Relaxed structures: Im-3m Nb(110) on Fm-3m SrF2(110)

6 cells of Nb(110) on 2 of SrF2(110), with [1-1-1] along [001]; the film is strained by +1.2% and +1.2% in the plane and −1.8% along its normal. The learned potential PET-MAD placed the film on the substrate, for up to three pairs of terminations. DFT then relaxed up to 6 Å on each side of the interface, with the rest of the substrate held and the rest of the film rigid, and the same atoms of each slab alone.

The interface (F36Nb30Sr18), relaxed in r2SCAN+rVV10:
84
Lattice="0 5.7739 0 -8.1655 0 0 0 0 43.2" pbc="T T F"
F -6.123 1.354 7.529
F -2.04 1.354 7.529
F -6.123 4.419 7.521
F -2.04 4.419 7.521
Sr -4.083 0 7.656
Sr 0 0 7.656
Sr -6.125 2.887 9.48
Sr -2.042 2.887 9.48
F -8.165 1.447 9.568
F -4.082 1.447 9.568
F -4.082 4.326 9.567
F 0.001 4.326 9.567
Sr -4.083 0 11.605
Sr -0.001 0 11.605
F -6.124 1.446 11.571
F -2.041 1.446 11.571
F -6.123 4.326 11.569
F -2.041 4.326 11.569
F -4.083 1.444 13.626
F 0 1.444 13.626
Sr -6.124 2.887 13.626
Sr -2.041 2.887 13.626
F -4.083 4.33 13.626
F 0 4.33 13.626
Sr -4.083 0 15.668
Sr 0 0 15.668
F -6.124 1.444 15.668
F -2.041 1.444 15.668
F -6.124 4.33 15.668
F -2.041 4.33 15.668
F -4.083 1.444 17.709
F 0 1.444 17.709
Sr -6.124 2.887 17.709
Sr -2.041 2.887 17.709
F -4.083 4.33 17.709
F 0 4.33 17.709
F -6.136 4.318 19.725
F -2.053 4.32 19.745
Sr -0.016 5.764 19.717
F -6.112 1.429 19.77
F -2.065 1.475 19.761
Sr -4.078 5.77 19.759
F -0.006 1.45 21.679
F -8.063 4.284 21.713
F -4.278 4.255 21.745
F -4.102 1.506 21.834
Sr -6.181 2.835 21.835
Sr -2.029 2.962 21.802
F -2.138 5.319 22.678
Sr -0.075 0.015 23.617
Sr -4.226 5.73 23.652
F -6.239 1.406 24.042
F -0.917 2.367 24.119
F -6.24 4.35 24.06
Nb -0.921 2.397 26.245
Nb -6.271 1.467 26.331
Nb -6.261 4.341 26.343
Nb -3.57 3.363 26.634
Nb -0.812 5.252 26.742
Nb -3.577 0.523 26.752
Nb -7.631 3.342 28.718
Nb -7.625 0.482 28.765
Nb -2.188 1.44 28.795
Nb -4.972 2.445 28.775
Nb -2.211 4.304 28.827
Nb -4.97 5.322 28.787
Nb -3.574 0.485 31.047
Nb -6.296 1.448 31.047
Nb -0.852 2.41 31.047
Nb -3.574 3.372 31.047
Nb -6.296 4.335 31.047
Nb -0.852 5.297 31.047
Nb -7.66 0.485 33.359
Nb -2.216 1.448 33.359
Nb -4.938 2.41 33.359
Nb -7.66 3.372 33.359
Nb -2.216 4.334 33.359
Nb -4.938 5.297 33.359
Nb -3.58 0.481 35.548
Nb -6.301 1.443 35.548
Nb -0.858 2.405 35.548
Nb -3.58 3.368 35.548
Nb -6.301 4.33 35.548
Nb -0.858 5.292 35.548

The strained slab of Im-3m Nb(110) alone (Nb30), relaxed in r2SCAN+rVV10:
30
Lattice="0 5.7739 0 -8.1655 0 0 0 0 22.4" pbc="T T F"
Nb -3.675 0.359 6.732
Nb -6.399 1.322 6.732
Nb -0.952 2.283 6.732
Nb -3.675 3.248 6.732
Nb -6.398 4.211 6.732
Nb -0.952 5.171 6.733
Nb -7.754 0.362 8.925
Nb -2.31 1.323 8.924
Nb -5.032 2.286 8.924
Nb -7.754 3.248 8.925
Nb -2.31 4.21 8.924
Nb -5.032 5.173 8.924
Nb -3.668 0.364 11.203
Nb -6.39 1.326 11.203
Nb -0.947 2.288 11.203
Nb -3.668 3.251 11.203
Nb -6.39 4.213 11.203
Nb -0.947 5.175 11.203
Nb -7.754 0.364 13.515
Nb -2.311 1.326 13.515
Nb -5.032 2.288 13.515
Nb -7.754 3.251 13.515
Nb -2.311 4.213 13.515
Nb -5.032 5.175 13.515
Nb -3.674 0.359 15.704
Nb -6.396 1.321 15.704
Nb -0.952 2.284 15.704
Nb -3.674 3.246 15.704
Nb -6.396 4.208 15.704
Nb -0.952 5.171 15.704
